Relaxed point defects in Ba2BeN2 (I4/mmm)

Each is one defect in a periodic cell, named by the atoms that it adds and removes. Nearby atoms may have rearranged, and its site needn't be the most stable one. Unless it was free, the lattice is the bulk crystal's, which may come from another functional.

Be in place of one N atom (Ba24Be13N23, charge +2, atomic moments summing to 0.4 μB), relaxed in r2SCAN:
60
Lattice="8.2072 -8.2072 0 10.2589 2.0518 -6.0716 10.2589 2.0518 6.0716" pbc="T T T"
Be 14.41 -2.091 -5.975
N 14.441 -2.126 -4.435
Ba 16.346 -4.028 -4.197
Ba 12.863 -0.023 -4.115
Ba 10.232 -6.045 -1.923
Ba 18.526 -2.115 -1.908
Ba 10.229 -1.915 -1.914
Ba 10.264 2.004 -1.93
Ba 22.575 -2.059 -1.783
Ba 14.404 2.121 -1.766
Ba 14.291 -6.08 -1.654
N 20.49 -4.175 -1.677
N 8.236 -4.001 -1.665
Ba 6.091 -2.106 -1.705
Ba 18.43 2.043 -1.708
Ba 14.43 -2.072 -1.633
N 4.148 0.024 -1.585
N 16.484 -4.128 -1.509
N 12.302 -4.009 -1.53
N 20.539 -0.172 -1.541
N 16.436 0.006 -1.538
N 12.303 0.069 -1.499
N 24.631 -4.112 -1.425
N 8.26 0.059 -1.385
Be 8.236 -4.087 -0.122
Be 20.487 -4.065 -0.135
Be 20.49 0.164 -0.077
Be 12.285 -4.053 0.004
Be 16.445 -4.093 0.027
Be 4.159 0.038 -0.047
Be 12.286 0.026 0.034
Be 16.353 0.002 -0.006
Be 24.592 -4.037 0.104
Be 8.223 0.044 0.142
Be 20.552 2.12 0.841
N 8.202 -4.183 1.41
N 20.504 -3.934 1.394
N 20.347 0.722 1.385
N 12.28 -4.142 1.54
N 4.188 0.033 1.489
N 16.27 0.01 1.529
N 16.394 -4.016 1.564
N 24.522 -3.96 1.644
N 12.258 0.002 1.57
Ba 10.393 -6.077 1.715
Ba 18.353 -2.047 1.73
N 8.21 0.033 1.683
Ba 18.442 -6.133 1.761
Ba 22.605 -2.062 1.847
Ba 10.289 -2.009 1.802
Ba 14.191 2.076 1.83
Ba 14.419 -6.131 1.934
Ba 6.328 -2.026 1.86
Ba 14.321 -2.044 1.924
Ba 17.894 2.049 2.082
Ba 16.455 -4.098 4.313
Ba 12.358 0.023 4.312
N 18.569 -5.93 4.46
N 14.378 -2.029 4.647
Be 10.307 1.836 5.882

Be in place of one N atom (Ba24Be13N23, charge -2, atomic moments summing to 0.4 μB), relaxed in r2SCAN:
60
Lattice="8.2072 -8.2072 0 10.2589 2.0518 -6.0716 10.2589 2.0518 6.0716" pbc="T T T"
Be 18.391 -6.169 -4.809
N 14.345 -2.038 -4.566
Ba 12.366 -0.079 -4.26
Ba 16.316 -4.011 -4.23
Ba 14.373 -6.17 -1.795
Ba 6.135 -2.066 -1.771
Ba 14.352 -2.053 -1.806
Ba 18.485 -2.054 -1.77
Ba 10.249 -2.04 -1.803
Ba 22.591 -2.023 -1.784
Ba 14.349 2.061 -1.777
Ba 18.486 2.067 -1.776
Ba 10.219 -6.192 -1.743
Ba 18.486 -6.15 -1.722
N 12.331 -0.008 -1.564
N 8.212 -4.075 -1.465
N 12.347 -4.063 -1.526
N 16.411 -4.094 -1.526
N 20.532 -4.089 -1.509
N 24.584 -4.101 -1.501
N 4.139 -0.002 -1.472
N 8.212 0.009 -1.534
N 16.408 -0.007 -1.486
N 20.527 -0.026 -1.505
Be 12.321 -4.086 0.009
Be 16.373 -4.082 0.009
Be 20.541 -4.068 0.025
Be 24.6 -4.115 0.043
Be 8.172 -0.024 0
Be 12.33 -0.032 -0.026
Be 16.39 -0.01 0.048
Be 20.499 -0.009 0.038
Be 8.204 -4.093 0.075
Be 4.109 0.009 0.068
N 12.293 -4.112 1.545
N 16.349 -4.077 1.541
N 8.141 -0.056 1.534
N 12.317 -0.041 1.504
Ba 18.438 -6.158 1.568
N 8.191 -4.055 1.615
N 24.517 -4.138 1.583
N 20.545 -4.049 1.556
N 20.465 -0.071 1.579
N 4.142 0.014 1.608
N 16.387 -0.005 1.585
Ba 14.352 -2.047 1.84
Ba 18.375 1.966 1.784
Ba 10.332 -6.065 1.866
Ba 14.4 -6.14 1.856
Ba 18.442 -2.108 1.896
Ba 22.526 -2.075 1.862
Ba 6.162 -2.027 1.873
Ba 10.258 -2.006 1.867
Ba 14.283 2.043 1.884
N 18.535 -6.094 3.964
Ba 16.454 -4.14 4.337
Ba 12.283 0.019 4.292
N 14.375 -2.051 4.509
Be 10.213 1.976 5.443
Be 14.358 -2.043 6.043

N in place of one Be atom (Ba48Be23N49, charge +4, atomic moments summing to 0.7 μB), relaxed in r2SCAN:
120
Lattice="0 -8.2072 -12.1431 0 8.2072 -12.1431 12.3107 -8.2072 0" pbc="T T T"
N 12.307 -8.21 -23.102
Ba 10.121 -6.014 -22.432
Ba 2.189 -2.194 -22.439
Ba 12.307 -8.207 -20.062
Ba 8.22 -8.209 -20.031
Ba 4.133 -4.146 -20.008
Ba 8.177 -4.065 -20.01
Ba 4.093 0.002 -20.028
N 6.161 -6.152 -19.752
N 10.297 -6.195 -19.766
N 6.149 -2.056 -19.752
N 2.012 -2.013 -19.765
Be 10.27 -10.244 -18.226
Be 6.155 -6.161 -18.215
Be 10.271 -6.168 -18.226
Be 2.038 -2.038 -18.226
Be 6.154 -2.044 -18.215
Be 2.038 2.04 -18.226
N 10.249 -10.263 -16.689
N 2.012 -6.193 -16.665
N 6.151 -6.149 -16.678
N 10.248 -6.148 -16.689
N 2.06 -2.056 -16.688
N 6.159 -2.054 -16.678
N 10.296 -2.011 -16.665
N 2.059 2.06 -16.689
Ba 8.215 -8.205 -16.403
Ba -0.001 -4.109 -16.403
Ba 4.135 -4.062 -16.419
Ba 8.176 -4.141 -16.417
Ba 12.309 -4.1 -16.404
Ba -0.001 0.003 -16.413
Ba 4.094 0 -16.409
Ba 6.175 -10.238 -13.966
Ba 10.263 -10.232 -13.969
Ba 6.175 -6.17 -13.976
Ba 10.266 -6.181 -13.972
Ba 2.188 -6.015 -13.997
Ba 10.123 -2.187 -13.999
Ba 2.045 -2.023 -13.976
Ba 6.134 -2.037 -13.974
Ba 2.046 2.027 -13.968
Ba 6.135 2.038 -13.967
N 8.203 -12.307 -13.681
N 3.998 -8.202 -13.681
N 8.211 -8.206 -13.681
N 0 -4.204 -13.68
N 4.107 -4.103 -13.681
N 8.204 -4.101 -13.681
N -0.001 0.001 -13.682
N 4.099 0.001 -13.681
N 8.313 -0.002 -13.68
N 4.107 4.104 -13.681
N -0.001 4.209 -13.68
Be 12.309 -12.392 -12.144
Be 8.186 -12.289 -12.144
Be 4.017 -8.204 -12.144
Be 8.212 -8.207 -12.144
Be 4.125 -4.085 -12.143
Be 8.184 -4.121 -12.144
Be -0.001 0.001 -12.144
Be 4.096 0.002 -12.144
Be 8.293 -0.002 -12.143
Be 4.123 4.085 -12.144
Be -0.001 4.186 -12.144
N 8.203 -12.309 -10.606
N 3.997 -8.204 -10.606
N 8.211 -8.208 -10.606
N 12.309 -8.208 -10.604
N -0.001 -4.207 -10.607
N 4.105 -4.106 -10.606
N 8.202 -4.103 -10.607
N 12.308 -4.001 -10.607
N 4.098 -0.001 -10.606
N 8.311 -0.004 -10.606
N 4.106 4.102 -10.606
Ba 6.174 -10.241 -10.321
Ba 10.262 -10.234 -10.318
Ba 6.174 -6.172 -10.311
Ba 10.266 -6.183 -10.314
Ba 2.187 -6.016 -10.291
Ba 10.121 -2.19 -10.287
Ba 2.045 -2.026 -10.312
Ba 6.133 -2.039 -10.313
Ba 2.046 2.025 -10.318
Ba 6.134 2.037 -10.321
Ba 8.215 -8.206 -7.883
Ba 0 -4.11 -7.885
Ba 4.134 -4.064 -7.869
Ba 8.176 -4.143 -7.87
Ba 12.308 -4.101 -7.882
Ba 0 0.003 -7.874
Ba 4.093 -0.001 -7.877
N 10.25 -10.266 -7.598
N 2.012 -6.195 -7.622
N 6.152 -6.151 -7.609
N 10.248 -6.151 -7.598
N 2.06 -2.058 -7.599
N 6.159 -2.057 -7.609
N 10.297 -2.013 -7.622
N 2.059 2.057 -7.598
Be 10.27 -10.245 -6.061
Be 6.155 -6.161 -6.072
Be 10.271 -6.168 -6.061
Be 2.038 -2.038 -6.062
Be 6.154 -2.044 -6.072
Be 2.038 2.039 -6.061
N 10.297 -6.193 -4.521
N 6.161 -6.149 -4.535
N 6.149 -2.054 -4.535
N 2.012 -2.01 -4.522
Ba 8.22 -8.207 -4.256
Ba 4.132 -4.144 -4.279
Ba 8.178 -4.064 -4.276
Ba 4.093 0.004 -4.26
Ba 12.308 -8.204 -4.225
Ba 10.122 -6.012 -1.856
Ba 2.19 -2.192 -1.849
N 0.001 0.005 -1.185
N -0.001 0.001 -0.001
